Relaxed structures from a DFT study of these cases:
- interstitial P in NiAl (Pm-3m)
- P on Ni's site in NiAl (Pm-3m)
- P on Al's site in NiAl (Pm-3m)

They can include metastable forms and reference structures, such as a clean host or a free molecule. Learned potentials proposed many of the starting structures, and made any amorphous part.

A periodic cell (Al108Ni108P), relaxed in r2SCAN:
217
Lattice="8.5921 8.5921 8.5921 -8.5921 8.5921 -8.5921 -8.5921 -8.5921 8.5921" pbc="T T T"
Ni -8.592 5.815 -5.731
Ni -8.592 8.462 -5.343
Al -10.019 4.335 -4.321
Al -7.165 4.335 -4.321
Al -7.071 10.024 -4.265
Al -7.057 7.141 -4.247
Ni -5.715 5.736 -2.859
Ni -8.592 5.761 -2.875
Ni -5.655 8.595 -2.841
Ni -5.686 11.461 -2.847
Al -12.831 4.327 -1.468
Al -10.003 4.323 -1.453
Al -7.181 4.323 -1.453
Al -4.354 4.327 -1.468
Al -1.423 4.25 -1.405
Al -1.421 7.13 -1.402
Al -7.147 7.177 -1.429
Al -4.276 7.155 -1.416
Al -7.141 10.023 -1.435
Al -4.261 10.034 -1.408
Al -1.416 10.034 -1.397
Al -1.427 12.927 -1.407
Ni -14.162 2.922 -0.129
Ni -3.022 2.922 -0.129
Ni -11.393 2.888 -0.032
Ni -8.592 2.888 -0.02
Ni -5.791 2.888 -0.032
Ni -11.434 5.748 0.006
Ni -5.75 5.748 0.006
Ni -2.879 5.698 -0.001
Ni 0 5.687 0.03
Ni -8.592 5.757 -0.008
Ni -5.709 8.598 0
Ni -2.848 8.577 0.015
Ni 0 8.575 0.024
Ni -5.726 11.456 -0.008
Ni -2.846 11.49 0.016
Ni 0 11.5 0.022
Ni 0 14.407 0.003
Ni 0 2.732 0.087
Al -15.722 -1.35 1.432
Al -1.463 -1.35 1.432
P 0 0.857 1.432
Al -12.673 1.427 1.432
Al -9.974 1.438 1.432
Al -7.21 1.438 1.432
Al -4.511 1.427 1.432
Al -15.159 1.612 1.432
Al -2.025 1.612 1.432
Al -12.838 4.294 1.432
Al -10.003 4.318 1.432
Al -7.182 4.318 1.432
Al -4.347 4.294 1.432
Al -1.476 4.273 1.432
Al -1.437 7.132 1.432
Al -7.169 7.189 1.432
Al -4.294 7.154 1.432
Al -7.157 10.018 1.432
Al -4.282 10.034 1.432
Al -1.425 10.037 1.432
Al 1.425 10.037 1.432
Al -1.425 12.948 1.432
Al 1.425 12.948 1.432
Ni -14.284 -2.833 2.846
Ni -2.9 -2.833 2.846
Ni 0 2.732 2.777
Ni 0 5.687 2.834
Ni -2.848 8.577 2.849
Ni 0 8.575 2.84
Ni 2.848 8.577 2.849
Ni -2.846 11.49 2.848
Ni 0 11.5 2.842
Ni 2.846 11.49 2.848
Ni -14.159 -0.019 2.893
Ni -11.372 -0.024 2.898
Ni -8.592 -0.013 2.888
Ni -5.813 -0.024 2.898
Ni -3.025 -0.019 2.893
Ni -11.393 2.888 2.896
Ni -8.592 2.888 2.884
Ni -5.791 2.888 2.896
Ni -11.434 5.748 2.858
Ni -5.75 5.748 2.858
Ni -2.879 5.698 2.865
Ni -8.592 5.757 2.872
Ni -5.709 8.598 2.864
Ni -5.726 11.456 2.872
Ni -14.162 2.922 2.993
Ni -3.022 2.922 2.993
Al -9.994 -1.459 4.33
Al -7.19 -1.459 4.33
Al -1.535 -1.451 4.345
Al -12.821 -1.448 4.324
Al -4.363 -1.448 4.324
Al -12.801 1.428 4.335
Al -9.992 1.438 4.332
Al -7.192 1.438 4.332
Al -4.383 1.428 4.335
Al -1.521 1.432 4.327
Al -1.423 4.25 4.269
Al 1.423 4.25 4.269
Al -12.831 4.327 4.332
Al -10.003 4.323 4.318
Al -7.181 4.323 4.318
Al -4.354 4.327 4.332
Al -1.421 7.13 4.266
Al 1.421 7.13 4.266
Al -7.147 7.177 4.293
Al -4.276 7.155 4.28
Al 4.276 7.155 4.28
Al -7.141 10.023 4.299
Al -4.261 10.034 4.272
Al -1.416 10.034 4.261
Al 1.416 10.034 4.261
Al 4.261 10.034 4.272
Ni -11.434 -2.888 5.746
Ni -5.75 -2.888 5.746
Ni -2.877 -2.857 5.733
Ni 0 0.001 5.75
Ni 0 2.825 5.701
Ni -2.906 2.869 5.745
Ni -5.715 5.736 5.723
Ni -2.842 5.704 5.71
Ni 0 5.683 5.688
Ni 2.842 5.704 5.71
Ni 5.715 5.736 5.723
Ni -8.592 5.761 5.739
Ni -5.655 8.595 5.705
Ni -2.818 8.584 5.687
Ni 0 8.579 5.681
Ni 2.818 8.584 5.687
Ni 5.655 8.595 5.705
Ni -5.686 11.461 5.711
Ni -2.823 11.478 5.689
Ni 0 11.481 5.687
Ni 2.823 11.478 5.689
Ni 5.686 11.461 5.711
Ni -8.592 -2.91 5.768
Ni -11.41 -0.008 5.769
Ni -8.592 -0.013 5.775
Ni -5.774 -0.008 5.769
Ni -2.937 0.003 5.752
Ni -11.415 2.886 5.767
Ni -8.592 2.889 5.769
Ni -5.769 2.886 5.767
Al -1.425 4.27 7.141
Al 1.425 4.27 7.141
Al -7.057 7.141 7.111
Al -4.229 7.144 7.132
Al -1.402 7.133 7.127
Al 1.402 7.133 7.127
Al 4.229 7.144 7.132
Al 7.057 7.141 7.111
Al -7.071 10.024 7.129
Al -4.209 10.02 7.121
Al -1.4 10.03 7.124
Al 1.4 10.03 7.124
Al 4.209 10.02 7.121
Al 7.071 10.024 7.129
Al -7.169 -4.342 7.187
Al -7.171 -1.462 7.19
Al -4.316 -1.437 7.176
Al -1.445 -1.415 7.163
Al -7.176 1.441 7.195
Al -4.331 1.441 7.184
Al -1.451 1.431 7.157
Al -7.165 4.335 7.185
Al -4.299 4.306 7.174
Al 4.299 4.306 7.174
Ni -8.592 8.462 8.207
Ni -5.713 -2.895 8.591
Ni -5.744 -0.015 8.607
Ni -2.883 0.006 8.592
Ni 0 0.015 8.553
Ni 0 2.847 8.587
Ni -5.746 2.898 8.608
Ni -2.866 2.864 8.584
Ni -2.828 5.712 8.581
Ni 0 5.69 8.579
Ni 2.828 5.712 8.581
Ni -5.692 5.759 8.61
Ni 5.692 5.759 8.61
Ni -5.567 8.573 8.563
Ni -2.779 8.568 8.558
Ni 0 8.579 8.568
Ni 2.779 8.568 8.558
Ni 5.567 8.573 8.563
Al -7.116 -4.319 10.024
Al -7.155 -1.46 10.024
Al -4.298 -1.438 10.024
Al -1.423 -1.403 10.024
Al -4.31 1.442 10.024
Al -1.435 1.426 10.024
Al -4.28 4.302 10.024
Al -1.425 4.274 10.024
Al 1.425 4.274 10.024
Al 4.28 4.302 10.024
Al -1.399 7.137 10.024
Al 1.399 7.137 10.024
Al -4.217 7.157 10.024
Al 4.217 7.157 10.024
Ni -5.713 -2.895 11.457
Ni -2.883 0.006 11.457
Ni 0 0.015 11.496
Ni 0 2.847 11.462
Ni -2.866 2.864 11.465
Ni -2.828 5.712 11.467
Ni 0 5.69 11.469
Ni 2.828 5.712 11.467
Al -1.445 -1.415 12.886
Al -1.451 1.431 12.892
Al -4.299 4.306 12.875
Al -1.425 4.27 12.907
Al 1.425 4.27 12.907
Al 4.299 4.306 12.875
Ni 0 0.001 14.298
Ni 0 2.825 14.347

A periodic cell (Al108Ni107P), relaxed in r2SCAN:
216
Lattice="8.5921 8.5921 8.5921 -8.5921 8.5921 -8.5921 -8.5921 -8.5921 8.5921" pbc="T T T"
Al -7.118 7.118 -7.118
Ni -8.592 5.742 -5.742
Ni -5.707 5.707 -5.707
Ni -5.742 8.592 -5.742
Al -10.02 4.296 -4.296
Al -7.164 4.296 -4.296
Al -4.296 4.296 -4.296
Al -7.158 7.158 -4.286
Al -4.296 7.164 -4.296
Al -4.296 10.02 -4.296
Ni -11.455 2.865 -2.865
Ni -8.592 2.863 -2.863
Ni -5.729 2.865 -2.865
Ni -2.885 2.885 -2.885
Ni -8.592 5.729 -2.865
Ni -5.727 5.727 -2.863
Ni -2.865 5.729 -2.865
Ni -5.729 8.592 -2.865
Ni -2.863 8.592 -2.863
Ni -2.865 11.455 -2.865
Al -1.474 1.474 -1.474
Al -12.878 1.434 -1.434
Al -10.021 1.432 -1.432
Al -7.163 1.432 -1.432
Al -4.306 1.434 -1.434
Al -10.024 4.296 -1.432
Al -7.16 4.296 -1.432
Al -4.296 4.296 -1.428
Al -1.434 4.306 -1.434
Al -7.16 7.16 -1.429
Al -4.296 7.16 -1.432
Al -1.432 7.163 -1.432
Al -4.296 10.024 -1.432
Al -1.432 10.021 -1.432
Al -1.434 12.878 -1.434
Ni -14.295 0 0
Ni -11.449 0 0
Ni -8.592 0 0
Ni -5.735 0 0
Ni -2.889 0 0
P 0 0 0
Ni -11.457 2.863 0
Ni -8.592 2.867 0
Ni -5.727 2.863 0
Ni -2.85 2.85 0
Ni 0 2.889 0
Ni -8.592 5.725 0
Ni -5.729 5.729 0
Ni -2.863 5.727 0
Ni 0 5.735 0
Ni -5.725 8.592 0
Ni -2.867 8.592 0
Ni 0 8.592 0
Ni 0 11.449 0
Ni -2.863 11.457 0
Ni 0 14.295 0
Al -12.878 -1.434 1.434
Al -10.021 -1.432 1.432
Al -7.163 -1.432 1.432
Al -4.306 -1.434 1.434
Al -12.878 1.434 1.434
Al -10.021 1.432 1.432
Al -7.163 1.432 1.432
Al -4.306 1.434 1.434
Al -10.024 4.296 1.432
Al -7.16 4.296 1.432
Al -4.296 4.296 1.428
Al -1.434 4.306 1.434
Al 1.434 4.306 1.434
Al -7.16 7.16 1.429
Al -4.296 7.16 1.432
Al -1.432 7.163 1.432
Al 1.432 7.163 1.432
Al -4.296 10.024 1.432
Al -1.432 10.021 1.432
Al 1.432 10.021 1.432
Al -1.434 12.878 1.434
Al 1.434 12.878 1.434
Al -1.474 -1.474 1.474
Al -1.474 1.474 1.474
Al 1.474 1.474 1.474
Ni -11.455 -2.865 2.865
Ni -8.592 -2.863 2.863
Ni -5.729 -2.865 2.865
Ni -2.885 -2.885 2.885
Ni -11.457 0 2.863
Ni -8.592 0 2.867
Ni -5.727 0 2.863
Ni -2.85 0 2.85
Ni 0 0 2.889
Ni -11.455 2.865 2.865
Ni -8.592 2.863 2.863
Ni -5.729 2.865 2.865
Ni -2.885 2.885 2.885
Ni 0 2.85 2.85
Ni 2.885 2.885 2.885
Ni -8.592 5.729 2.865
Ni -5.727 5.727 2.863
Ni -2.865 5.729 2.865
Ni 0 5.727 2.863
Ni 2.865 5.729 2.865
Ni -5.729 8.592 2.865
Ni -2.863 8.592 2.863
Ni 0 8.592 2.867
Ni 2.863 8.592 2.863
Ni -2.865 11.455 2.865
Ni 0 11.457 2.863
Ni 2.865 11.455 2.865
Al -10.02 -4.296 4.296
Al -7.164 -4.296 4.296
Al -4.296 -4.296 4.296
Al -10.024 -1.432 4.296
Al -7.16 -1.432 4.296
Al -4.296 -1.428 4.296
Al -1.434 -1.434 4.306
Al -10.024 1.432 4.296
Al -7.16 1.432 4.296
Al -4.296 1.428 4.296
Al -1.434 1.434 4.306
Al 1.434 1.434 4.306
Al -10.02 4.296 4.296
Al -7.164 4.296 4.296
Al -4.296 4.296 4.296
Al -1.428 4.296 4.296
Al 1.428 4.296 4.296
Al 4.296 4.296 4.296
Al -7.158 7.158 4.286
Al -4.296 7.164 4.296
Al -1.432 7.16 4.296
Al 1.432 7.16 4.296
Al 4.296 7.164 4.296
Al -4.296 10.02 4.296
Al -1.432 10.024 4.296
Al 1.432 10.024 4.296
Al 4.296 10.02 4.296
Ni -8.592 -5.742 5.742
Ni -5.707 -5.707 5.707
Ni -8.592 -2.865 5.729
Ni -5.727 -2.863 5.727
Ni -2.865 -2.865 5.729
Ni -8.592 0 5.725
Ni -5.729 0 5.729
Ni -2.863 0 5.727
Ni 0 0 5.735
Ni -8.592 2.865 5.729
Ni -5.727 2.863 5.727
Ni -2.865 2.865 5.729
Ni 0 2.863 5.727
Ni 2.865 2.865 5.729
Ni -8.592 5.742 5.742
Ni -5.707 5.707 5.707
Ni -2.863 5.727 5.727
Ni 0 5.729 5.729
Ni 2.863 5.727 5.727
Ni 5.707 5.707 5.707
Ni -5.742 8.592 5.742
Ni -2.865 8.592 5.729
Ni 0 8.592 5.725
Ni 2.865 8.592 5.729
Ni 5.742 8.592 5.742
Al -7.118 -7.118 7.118
Al -7.118 7.118 7.118
Al 7.118 7.118 7.118
Al -7.158 -4.286 7.158
Al -4.296 -4.296 7.164
Al -7.16 -1.429 7.16
Al -4.296 -1.432 7.16
Al -1.432 -1.432 7.163
Al -7.16 1.429 7.16
Al -4.296 1.432 7.16
Al -1.432 1.432 7.163
Al 1.432 1.432 7.163
Al -7.158 4.286 7.158
Al -4.296 4.296 7.164
Al -1.432 4.296 7.16
Al 1.432 4.296 7.16
Al 4.296 4.296 7.164
Al -4.286 7.158 7.158
Al -1.429 7.16 7.16
Al 1.429 7.16 7.16
Al 4.286 7.158 7.158
Ni -5.742 -5.742 8.592
Ni -5.729 -2.865 8.592
Ni -2.863 -2.863 8.592
Ni -5.725 0 8.592
Ni -2.867 0 8.592
Ni 0 0 8.592
Ni -5.729 2.865 8.592
Ni -2.863 2.863 8.592
Ni 0 2.867 8.592
Ni 2.863 2.863 8.592
Ni -5.742 5.742 8.592
Ni -2.865 5.729 8.592
Ni 0 5.725 8.592
Ni 2.865 5.729 8.592
Ni 5.742 5.742 8.592
Al -4.296 -4.296 10.02
Al -4.296 -1.432 10.024
Al -1.432 -1.432 10.021
Al -4.296 1.432 10.024
Al -1.432 1.432 10.021
Al 1.432 1.432 10.021
Al -4.296 4.296 10.02
Al -1.432 4.296 10.024
Al 1.432 4.296 10.024
Al 4.296 4.296 10.02
Ni 0 0 11.449
Ni -2.865 -2.865 11.455
Ni -2.863 0 11.457
Ni -2.865 2.865 11.455
Ni 0 2.863 11.457
Ni 2.865 2.865 11.455
Al -1.434 -1.434 12.878
Al -1.434 1.434 12.878
Al 1.434 1.434 12.878
Ni 0 0 14.295

A periodic cell (Al107Ni108P), relaxed in r2SCAN:
216
Lattice="8.5921 8.5921 8.5921 -8.5921 8.5921 -8.5921 -8.5921 -8.5921 8.5921" pbc="T T T"
Ni -5.806 8.67 -5.806
Al -10.027 4.296 -4.293
Al -4.293 4.296 -4.293
Al -7.16 7.173 -4.309
Al -4.314 7.178 -4.314
Al -4.309 10.024 -4.309
Ni -11.467 2.864 -2.853
Ni -8.594 2.865 -2.864
Ni -5.727 2.865 -2.864
Ni -2.853 2.864 -2.853
Ni -8.592 5.739 -2.875
Ni -5.728 5.739 -2.875
Ni -2.864 5.728 -2.864
Ni -5.725 8.589 -2.852
Ni -2.875 8.592 -2.875
Ni -2.875 11.456 -2.875
Al -12.901 1.432 -1.419
Al -10.022 1.432 -1.431
Al -4.298 1.432 -1.431
Al -1.419 1.432 -1.419
Al -10.024 4.299 -1.435
Al -7.16 4.304 -1.44
Al -4.297 4.299 -1.435
Al -1.414 4.278 -1.414
Al -7.16 7.161 -1.43
Al -4.293 7.157 -1.432
Al -1.435 7.161 -1.435
Al -4.297 10.024 -1.43
Al -1.44 10.024 -1.44
Al -1.435 12.888 -1.435
Ni -11.444 2.867 -0.003
Ni -8.581 2.869 -0.005
Ni -5.739 2.869 -0.005
Ni -2.876 2.867 -0.003
Ni -8.594 5.728 -0.001
Ni -5.727 5.728 -0.001
Ni -2.853 5.717 0
Ni -0.003 5.74 -0.003
Ni -5.723 8.587 0.011
Ni -2.864 8.591 -0.001
Ni -0.005 8.603 -0.005
Ni -0.005 11.445 -0.005
Ni -2.864 11.458 -0.001
Ni -0.003 14.308 -0.003
Ni -14.398 0.077 0.077
Ni 0.077 0.077 0.077
Ni 0.077 2.787 0.077
Al -12.901 -1.419 1.432
Al -10.022 -1.431 1.432
Al -4.298 -1.431 1.432
Al -1.419 -1.419 1.432
Al -12.82 1.432 1.432
Al -10.005 1.432 1.432
Al -7.16 1.432 1.432
Al -4.315 1.432 1.432
Al -1.5 1.432 1.432
P 1.432 1.432 1.432
Al -10.022 4.295 1.432
Al -7.16 4.3 1.432
Al -4.298 4.295 1.432
Al -1.419 4.283 1.432
Al 1.432 4.364 1.432
Al -7.16 7.156 1.432
Al -4.288 7.152 1.432
Al -1.431 7.162 1.432
Al 1.432 7.179 1.432
Al -4.292 10.024 1.432
Al -1.436 10.024 1.432
Al 1.432 10.024 1.432
Al -1.431 12.886 1.432
Al 1.432 12.869 1.432
Al 1.432 15.684 1.432
Ni 0.077 0.077 2.787
Ni 0.077 2.787 2.787
Ni 2.787 2.787 2.787
Ni -11.467 -2.853 2.864
Ni -8.594 -2.864 2.865
Ni -5.727 -2.864 2.865
Ni -2.853 -2.853 2.864
Ni -11.444 -0.003 2.867
Ni -8.581 -0.005 2.869
Ni -5.739 -0.005 2.869
Ni -2.876 -0.003 2.867
Ni -11.444 2.867 2.867
Ni -8.581 2.869 2.869
Ni -5.739 2.869 2.869
Ni -2.876 2.867 2.867
Ni -8.594 5.728 2.865
Ni -5.727 5.728 2.865
Ni -2.853 5.717 2.864
Ni -0.003 5.74 2.867
Ni 2.867 5.74 2.867
Ni -5.723 8.587 2.853
Ni -2.864 8.591 2.865
Ni -0.005 8.603 2.869
Ni 2.869 8.603 2.869
Ni -0.005 11.445 2.869
Ni 2.869 11.445 2.869
Ni -2.864 11.458 2.865
Ni -0.003 14.308 2.867
Ni 2.867 14.308 2.867
Al -10.027 -4.293 4.296
Al -4.293 -4.293 4.296
Al -10.024 -1.435 4.299
Al -7.16 -1.44 4.304
Al -4.297 -1.435 4.299
Al -1.414 -1.414 4.278
Al -10.022 1.432 4.295
Al -7.16 1.432 4.3
Al -4.298 1.432 4.295
Al -1.419 1.432 4.283
Al -10.024 4.299 4.299
Al -7.16 4.304 4.304
Al -4.297 4.299 4.299
Al -1.414 4.278 4.278
Al 1.432 4.283 4.283
Al 4.278 4.278 4.278
Al -7.16 7.161 4.294
Al -4.293 7.157 4.296
Al -1.435 7.161 4.299
Al 1.432 7.162 4.295
Al 4.299 7.161 4.299
Al -4.297 10.024 4.294
Al -1.44 10.024 4.304
Al 1.432 10.024 4.3
Al 4.304 10.024 4.304
Al 1.432 12.886 4.295
Al 1.432 1.432 4.364
Ni -8.592 -2.875 5.739
Ni -5.728 -2.875 5.739
Ni -2.864 -2.864 5.728
Ni -8.594 -0.001 5.728
Ni -5.727 -0.001 5.728
Ni -2.853 0 5.717
Ni -0.003 -0.003 5.74
Ni -8.594 2.865 5.728
Ni -5.727 2.865 5.728
Ni -2.853 2.864 5.717
Ni -0.003 2.867 5.74
Ni 2.867 2.867 5.74
Ni -8.592 5.739 5.739
Ni -5.728 5.739 5.739
Ni -2.864 5.728 5.728
Ni 0 5.717 5.717
Ni 2.864 5.717 5.717
Ni 5.728 5.728 5.728
Ni -5.725 8.589 5.716
Ni -2.875 8.592 5.739
Ni -0.001 8.591 5.728
Ni 2.865 8.591 5.728
Ni 5.739 8.592 5.739
Al -7.16 -4.309 7.173
Al -4.314 -4.314 7.178
Al -7.16 -1.43 7.161
Al -4.293 -1.432 7.157
Al -1.435 -1.435 7.161
Al -7.16 1.432 7.156
Al -4.288 1.432 7.152
Al -1.431 1.432 7.162
Al 1.432 1.432 7.179
Al -7.16 4.294 7.161
Al -4.293 4.296 7.157
Al -1.435 4.299 7.161
Al 1.432 4.295 7.162
Al 4.299 4.299 7.161
Al -7.16 7.173 7.173
Al -4.314 7.178 7.178
Al -1.432 7.157 7.157
Al 1.432 7.152 7.152
Al 4.296 7.157 7.157
Al 7.178 7.178 7.178
Al 1.432 10.024 7.156
Ni -5.725 -2.852 8.589
Ni -2.875 -2.875 8.592
Ni -5.723 0.011 8.587
Ni -2.864 -0.001 8.591
Ni -0.005 -0.005 8.603
Ni -5.723 2.853 8.587
Ni -2.864 2.865 8.591
Ni -0.005 2.869 8.603
Ni 2.869 2.869 8.603
Ni -5.725 5.716 8.589
Ni -2.875 5.739 8.592
Ni -0.001 5.728 8.591
Ni 2.865 5.728 8.591
Ni 5.739 5.739 8.592
Ni -2.852 8.589 8.589
Ni 0.011 8.587 8.587
Ni 2.853 8.587 8.587
Ni 5.716 8.589 8.589
Ni -5.806 -5.806 8.67
Al -4.309 -4.309 10.024
Al -4.297 -1.43 10.024
Al -1.44 -1.44 10.024
Al -4.292 1.432 10.024
Al -1.436 1.432 10.024
Al 1.432 1.432 10.024
Al -4.297 4.294 10.024
Al -1.44 4.304 10.024
Al 1.432 4.3 10.024
Al 4.304 4.304 10.024
Al 1.432 7.156 10.024
Ni -0.005 -0.005 11.445
Ni -0.005 2.869 11.445
Ni 2.869 2.869 11.445
Ni -2.875 -2.875 11.456
Ni -2.864 -0.001 11.458
Ni -2.864 2.865 11.458
Al -1.435 -1.435 12.888
Al -1.431 1.432 12.886
Al 1.432 1.432 12.869
Al 1.432 4.295 12.886
Ni -0.003 -0.003 14.308
Ni -0.003 2.867 14.308
Ni 2.867 2.867 14.308
Al 1.432 1.432 15.684
